Relaxed structures: Hf3Ru4Al

In Hf3Ru4Al, one Hf atom in 12 (14-fold site) was replaced by Zr or W. All runs used one cell of 32 atoms, in which the atoms and the lattice relaxed.

Zr substituting for Hf (14-fold site) in Hf3Ru4Al (R-3m), 1 in 12, relaxed in r2SCAN:
{"group": "R3m", "cell": {"a": 8.989, "c": 21.973}, "sites": [["Al", "3a", 0, 0, 0.5], ["Al", "9b", 0.1671, 0.3342, 0.8335], ["Hf", "3a", 0, 0, 0.2454], ["Hf", "3a", 0, 0, 0], ["Hf", "9b", 0, 0.5, 0.2453], ["Hf", "9b", 0.0002, 0.5001, 0.7546], ["Hf", "9b", 0.0006, 0.5003, 0.9998], ["Ru", "3a", 0, 0, 0.1245], ["Ru", "3a", 0, 0, 0.3758], ["Ru", "3a", 0, 0, 0.624], ["Ru", "3a", 0, 0, 0.8759], ["Ru", "9b", 0, 0.5, 0.8755], ["Ru", "9b", 0.0009, 0.5004, 0.1245], ["Ru", "9b", 0.1667, 0.3334, 0.9576], ["Ru", "9b", 0.1669, 0.3338, 0.709], ["Zr", "3a", 0, 0, 0.7549]]}

Zr substituting for Hf (14-fold site) in Hf3Ru4Al (R-3m), 1 in 12, relaxed in PBEsol:
{"group": "R3m", "cell": {"a": 8.937, "c": 21.863}, "sites": [["Al", "3a", 0, 0, 0.5], ["Al", "9b", 0.167, 0.3339, 0.8334], ["Hf", "3a", 0, 0, 0], ["Hf", "3a", 0, 0, 0.2456], ["Hf", "9b", 0.0001, 0.5, 0.2456], ["Hf", "9b", 0.0002, 0.5001, 0.7544], ["Hf", "9b", 0.0006, 0.5003, 0.9999], ["Ru", "3a", 0, 0, 0.1245], ["Ru", "3a", 0, 0, 0.3757], ["Ru", "3a", 0, 0, 0.6242], ["Ru", "3a", 0, 0, 0.8759], ["Ru", "9b", 0, 0.5, 0.8755], ["Ru", "9b", 0.0007, 0.5003, 0.1245], ["Ru", "9b", 0.1667, 0.3334, 0.9577], ["Ru", "9b", 0.1668, 0.3336, 0.7089], ["Zr", "3a", 0, 0, 0.7547]]}

Zr substituting for Hf (14-fold site) in Hf3Ru4Al (R-3m), 1 in 12, relaxed in HSE06:
{"group": "R3m", "cell": {"a": 8.977, "c": 21.933}, "sites": [["Al", "3a", 0, 0, 0.5], ["Al", "9b", 0.167, 0.3339, 0.8334], ["Hf", "3a", 0, 0, 0], ["Hf", "3a", 0, 0, 0.2452], ["Hf", "9b", 0, 0.5, 0.2452], ["Hf", "9b", 0.0002, 0.5001, 0.7548], ["Hf", "9b", 0.0005, 0.5002, 0.9999], ["Ru", "3a", 0, 0, 0.1245], ["Ru", "3a", 0, 0, 0.3757], ["Ru", "3a", 0, 0, 0.6242], ["Ru", "3a", 0, 0, 0.8758], ["Ru", "9b", 0, 0.5, 0.8756], ["Ru", "9b", 0.0005, 0.5003, 0.1244], ["Ru", "9b", 0.1667, 0.3334, 0.9576], ["Ru", "9b", 0.1668, 0.3336, 0.709], ["Zr", "3a", 0, 0, 0.7551]]}

W substituting for Hf (14-fold site) in Hf3Ru4Al (R-3m), 1 in 12, relaxed in r2SCAN:
{"group": "R3m", "cell": {"a": 8.946, "c": 21.992}, "sites": [["Al", "3a", 0, 0, 0.5006], ["Al", "9b", 0.1671, 0.3342, 0.8333], ["Hf", "3a", 0, 0, 0.0005], ["Hf", "3a", 0, 0, 0.2457], ["Hf", "9b", 0.1668, 0.3336, 0.3333], ["Hf", "9b", 0.1669, 0.3337, 0.579], ["Hf", "9b", 0.1669, 0.3338, 0.0877], ["Ru", "3a", 0, 0, 0.1243], ["Ru", "3a", 0, 0, 0.3761], ["Ru", "3a", 0, 0, 0.6266], ["Ru", "3a", 0, 0, 0.8715], ["Ru", "9b", 0.0018, 0.5009, 0.6248], ["Ru", "9b", 0.0063, 0.5032, 0.3763], ["Ru", "9b", 0.1672, 0.3343, 0.2086], ["Ru", "9b", 0.1718, 0.3436, 0.457], ["W", "3a", 0, 0, 0.7545]]}

W substituting for Hf (14-fold site) in Hf3Ru4Al (R-3m), 1 in 12, relaxed in PBEsol:
{"group": "R3m", "cell": {"a": 8.898, "c": 21.881}, "sites": [["Al", "3a", 0, 0, 0.4995], ["Al", "9b", 0.0009, 0.5004, 0.5], ["Hf", "3a", 0, 0, 0.7541], ["Hf", "3a", 0, 0, 0.9995], ["Hf", "9b", 0.0002, 0.5001, 0.0001], ["Hf", "9b", 0.0004, 0.5002, 0.7542], ["Hf", "9b", 0.0005, 0.5002, 0.2458], ["Ru", "3a", 0, 0, 0.1284], ["Ru", "3a", 0, 0, 0.3734], ["Ru", "3a", 0, 0, 0.6239], ["Ru", "3a", 0, 0, 0.8757], ["Ru", "9b", 0.0011, 0.5005, 0.1247], ["Ru", "9b", 0.01, 0.505, 0.8763], ["Ru", "9b", 0.1676, 0.3353, 0.7084], ["Ru", "9b", 0.1698, 0.3396, 0.9571], ["W", "3a", 0, 0, 0.2457]]}

W substituting for Hf (14-fold site) in Hf3Ru4Al (R-3m), 1 in 12, relaxed in HSE06:
{"group": "R3m", "cell": {"a": 8.932, "c": 21.958}, "sites": [["Al", "3a", 0, 0, 0.4994], ["Al", "9b", 0.001, 0.5005, 0.5], ["Hf", "3a", 0, 0, 0.7543], ["Hf", "3a", 0, 0, 0.9995], ["Hf", "9b", 0.0002, 0.5001, 0.0001], ["Hf", "9b", 0.0003, 0.5002, 0.7544], ["Hf", "9b", 0.0005, 0.5002, 0.2456], ["Ru", "3a", 0, 0, 0.1287], ["Ru", "3a", 0, 0, 0.3733], ["Ru", "3a", 0, 0, 0.624], ["Ru", "3a", 0, 0, 0.8756], ["Ru", "9b", 0.0009, 0.5005, 0.1247], ["Ru", "9b", 0.0108, 0.5054, 0.8764], ["Ru", "9b", 0.1675, 0.335, 0.7085], ["Ru", "9b", 0.17, 0.34, 0.957], ["W", "3a", 0, 0, 0.2453]]}
